Relaxed crystal structures

MnFeSi5 (P4/nmm), relaxed in r2SCAN:
{"group": "P4/nmm", "origin": 2, "cell": {"a": 3.837, "c": 12.479}, "sites": [["Mn", "2c", 0.25, 0.25, 0.2951], ["Fe", "2c", 0.25, 0.25, 0.7022], ["Si", "2a", 0.75, 0.25, 0], ["Si", "4f", 0.75, 0.25, 0.1895], ["Si", "4f", 0.75, 0.25, 0.4058]]}

MnFeSi5 (P2/m), relaxed in r2SCAN:
{"group": "P2/m", "cell": {"a": 6.052, "b": 5.063, "c": 6.001, "beta": 90.42}, "sites": [["Mn", "2m", 0.2016, 0, 0.4019], ["Fe", "2m", 0.4013, 0, 0.8033], ["Si", "4o", 0.2925, 0.2644, 0.0984], ["Si", "4o", 0.9022, 0.2648, 0.2937], ["Si", "2l", 0.5, 0.2705, 0.5]]}

MnFeSi4 (P4/mmm), relaxed in r2SCAN:
{"group": "P4/mmm", "cell": {"a": 3.848, "c": 5.067}, "sites": [["Mn", "1a", 0, 0, 0], ["Fe", "1c", 0.5, 0.5, 0], ["Si", "4i", 0, 0.5, 0.2678]]}

MnFeSi5 (Cmcm), relaxed in r2SCAN:
{"group": "Cmcm", "cell": {"a": 5.082, "b": 37.589, "c": 3.824}, "sites": [["Mn", "4c", 0, 0.0262, 0.25], ["Fe", "4c", 0, 0.9225, 0.25], ["Mn", "4c", 0, 0.1285, 0.25], ["Fe", "4c", 0, 0.8199, 0.25], ["Si", "8g", 0.2676, 0.9742, 0.25], ["Si", "8g", 0.2675, 0.0769, 0.25], ["Si", "8g", 0.2684, 0.8719, 0.25], ["Si", "8g", 0.2654, 0.1789, 0.25], ["Si", "8g", 0.2647, 0.7708, 0.25]]}

MnFeSi5 (Cmmm), relaxed in r2SCAN:
{"group": "Cmmm", "cell": {"a": 5.131, "b": 26.811, "c": 2.662}, "sites": [["Mn", "4i", 0, 0.0529, 0], ["Fe", "4i", 0, 0.1558, 0], ["Si", "4h", 0.2682, 0, 0.5], ["Si", "8q", 0.2695, 0.1048, 0.5], ["Si", "8q", 0.27, 0.2054, 0.5]]}

MnFeSi5 (P-1), relaxed in r2SCAN:
{"group": "P-1", "cell": {"a": 8.518, "b": 8.523, "c": 5.734, "alpha": 81.47, "beta": 63.56, "gamma": 90.11}, "sites": [["Mn", "2i", 0.3024, 0.1026, 0], ["Mn", "2i", 0.8977, 0.3034, -0.0015], ["Fe", "2i", 0.7993, 0.6019, -0.0018], ["Fe", "2i", 0.3987, 0.8005, -0.0004], ["Si", "2i", 0.018, 0.1692, 0.2632], ["Si", "2i", 0.727, 0.071, 0.2609], ["Si", "2i", 0.8235, 0.7781, 0.2627], ["Si", "2i", 0.1164, 0.8756, 0.2649], ["Si", "2i", 0.5176, 0.668, 0.2646], ["Si", "2i", 0.2271, 0.5703, 0.2641], ["Si", "2i", 0.3232, 0.2783, 0.2672], ["Si", "2i", 0.616, 0.376, 0.266], ["Si", "2i", 0.4187, 0.9722, 0.2733], ["Si", "2i", 0.9181, 0.4725, 0.2718]]}

MnFeSi5 (P21/m), relaxed in r2SCAN:
{"group": "P2_1/m", "cell": {"a": 44.382, "b": 3.849, "c": 6.448, "beta": 120.33}, "sites": [["Mn", "2e", 0.0193, 0.25, 0.6547], ["Mn", "2e", 0.0602, 0.75, 0.9787], ["Fe", "2e", 0.1001, 0.25, 0.3018], ["Mn", "2e", 0.1405, 0.75, 0.6238], ["Fe", "2e", 0.1803, 0.25, 0.9468], ["Mn", "2e", 0.2206, 0.75, 0.265], ["Fe", "2e", 0.2582, 0.25, 0.5914], ["Mn", "2e", 0.2989, 0.75, 0.9092], ["Fe", "2e", 0.3427, 0.25, 0.2117], ["Fe", "2e", 0.3408, 0.75, 0.7113], ["Si", "2e", 0.0791, 0.75, 0.3971], ["Si", "2e", 0.9985, 0.75, 0.7628], ["Si", "2e", 0.0391, 0.25, 0.0792], ["Si", "2e", 0.0827, 0.25, 0.8896], ["Si", "2e", 0.1221, 0.75, 0.2089], ["Si", "2e", 0.043, 0.75, 0.5668], ["Si", "2e", 0.1976, 0.25, 0.3562], ["Si", "2e", 0.1189, 0.25, 0.7185], ["Si", "2e", 0.1586, 0.75, 0.0382], ["Si", "2e", 0.2016, 0.75, 0.851], ["Si", "2e", 0.2422, 0.25, 0.1767], ["Si", "2e", 0.1618, 0.25, 0.5296], ["Si", "2e", 0.3225, 0.75, 0.3131], ["Si", "2e", 0.2373, 0.75, 0.68], ["Si", "2e", 0.2784, 0.25, 0.004], ["Si", "2e", 0.3191, 0.25, 0.7966], ["Si", "2e", 0.3596, 0.75, 0.1104], ["Si", "2e", 0.2801, 0.75, 0.4962], ["Si", "2e", 0.3527, 0.25, 0.5853], ["Si", "2e", 0.4037, 0.25, 0.4188], ["Si", "2e", 0.4028, 0.75, 0.9183], ["Si", "2e", 0.428, 0.75, 0.6681], ["Si", "2e", 0.4284, 0.25, 0.1673], ["Si", "2e", 0.5108, 0.25, 0.1178], ["Si", "2e", 0.5104, 0.75, 0.6189]]}

MnFeSi5 (Cmcm), relaxed in r2SCAN:
{"group": "Cmcm", "cell": {"a": 5.117, "b": 26.414, "c": 5.41}, "sites": [["Mn", "4c", 0, 0.0517, 0.25], ["Fe", "4c", 0, 0.9482, 0.25], ["Fe", "4c", 0, 0.1546, 0.25], ["Mn", "4c", 0, 0.8461, 0.25], ["Si", "8e", 0.2665, 0, 0], ["Si", "16h", 0.2691, 0.103, 0.0004], ["Si", "16h", 0.2667, 0.2046, 0.9992]]}

MnFeSi5 (P21/m), relaxed in r2SCAN:
{"group": "P2_1/m", "cell": {"a": 13.3, "b": 5.403, "c": 7.375, "beta": 136.23}, "sites": [["Mn", "2e", 0.1048, 0.25, 0.0041], ["Fe", "2e", 0.8944, 0.25, -0.0051], ["Fe", "2e", 0.306, 0.25, -0.0051], ["Mn", "2e", 0.6958, 0.25, 0.0063], ["Si", "4f", 0.1044, 0.0001, 0.2644], ["Si", "4f", 0.3153, 0.0007, 0.2698], ["Si", "4f", 0.9036, -0.0003, 0.2688], ["Si", "4f", 0.5143, -0.0014, 0.2641], ["Si", "4f", 0.6973, 0.0014, 0.2691]]}

MnFeSi5 (Amm2), relaxed in r2SCAN:
{"group": "Amm2", "cell": {"a": 5.404, "b": 5.089, "c": 53.356}, "sites": [["Mn", "2a", 0, 0, 0], ["Fe", "2a", 0, 0, 0.0511], ["Fe", "2a", 0, 0, 0.1511], ["Mn", "2a", 0, 0, 0.202], ["Fe", "2a", 0, 0, 0.9487], ["Mn", "2a", 0, 0, 0.8984], ["Fe", "2a", 0, 0, 0.8479], ["Mn", "2a", 0, 0, 0.797], ["Fe", "2b", 0.5, 0, 0], ["Mn", "2b", 0.5, 0, 0.0512], ["Fe", "2b", 0.5, 0, 0.1011], ["Mn", "2b", 0.5, 0, 0.151], ["Fe", "2b", 0.5, 0, 0.202], ["Mn", "2b", 0.5, 0, 0.9493], ["Mn", "2b", 0.5, 0, 0.8476], ["Fe", "2b", 0.5, 0, 0.797], ["Si", "8f", 0.25, 0.2681, 0.0254], ["Si", "8f", 0.2451, 0.2657, 0.0764], ["Si", "8f", 0.245, 0.2652, 0.1256], ["Si", "8f", 0.2504, 0.269, 0.1766], ["Si", "8f", 0.2511, 0.2668, 0.227], ["Si", "8f", 0.2491, 0.2687, 0.9745], ["Si", "8f", 0.256, 0.2644, 0.9232], ["Si", "8f", 0.2559, 0.2638, 0.8737], ["Si", "8f", 0.2493, 0.2695, 0.8224], ["Si", "8f", 0.2513, 0.2669, 0.772]]}

MnFeSi5 (Cmmm), relaxed in r2SCAN:
{"group": "Cmmm", "cell": {"a": 5.12, "b": 26.37, "c": 2.711}, "sites": [["Fe", "4i", 0, 0.0505, 0], ["Mn", "4i", 0, 0.153, 0], ["Si", "4h", 0.2685, 0, 0.5], ["Si", "8q", 0.2696, 0.1033, 0.5], ["Si", "8q", 0.2651, 0.2045, 0.5]]}

MnFeSi5 (Pm), relaxed in r2SCAN:
{"group": "Pm", "cell": {"a": 8.524, "b": 5.076, "c": 8.487, "beta": 89.8}, "sites": [["Mn", "1a", 0.6, 0, 0.2], ["Fe", "1a", 0.9013, 0, 0.2969], ["Mn", "1a", 0.1973, 0, 0.3977], ["Fe", "1a", 0.4976, 0, 0.5012], ["Mn", "1a", 0.7992, 0, 0.601], ["Fe", "1a", 0.0982, 0, 0.7036], ["Mn", "1a", 0.3954, 0, 0.8024], ["Fe", "1a", 0.7003, 0, 0.9019], ["Si", "2c", 0.1023, 0.262, 0.1869], ["Si", "2c", 0.3964, 0.263, 0.2966], ["Si", "2c", 0.6986, 0.2687, 0.3998], ["Si", "2c", -0.001, 0.2698, 0.4994], ["Si", "2c", 0.2971, 0.2699, 0.6008], ["Si", "2c", 0.5986, 0.2688, 0.703], ["Si", "2c", 0.9005, 0.2644, 0.8038], ["Si", "2c", 0.1934, 0.2621, 0.9131], ["Si", "2c", 0.495, 0.2643, 0.002], ["Si", "2c", 0.8022, 0.2656, 0.0986]]}

MnFeSi5 (Imma), relaxed in r2SCAN:
{"group": "Imma", "cell": {"a": 5.118, "b": 5.41, "c": 26.408}, "sites": [["Mn", "4e", 0, 0.25, 0.0515], ["Mn", "4e", 0, 0.25, 0.8457], ["Fe", "4e", 0, 0.25, 0.1543], ["Fe", "4e", 0, 0.25, 0.948], ["Si", "8f", 0.2665, 0, 0], ["Si", "16j", 0.2309, 0.0005, 0.397], ["Si", "16j", 0.2331, 0.0013, 0.2954]]}
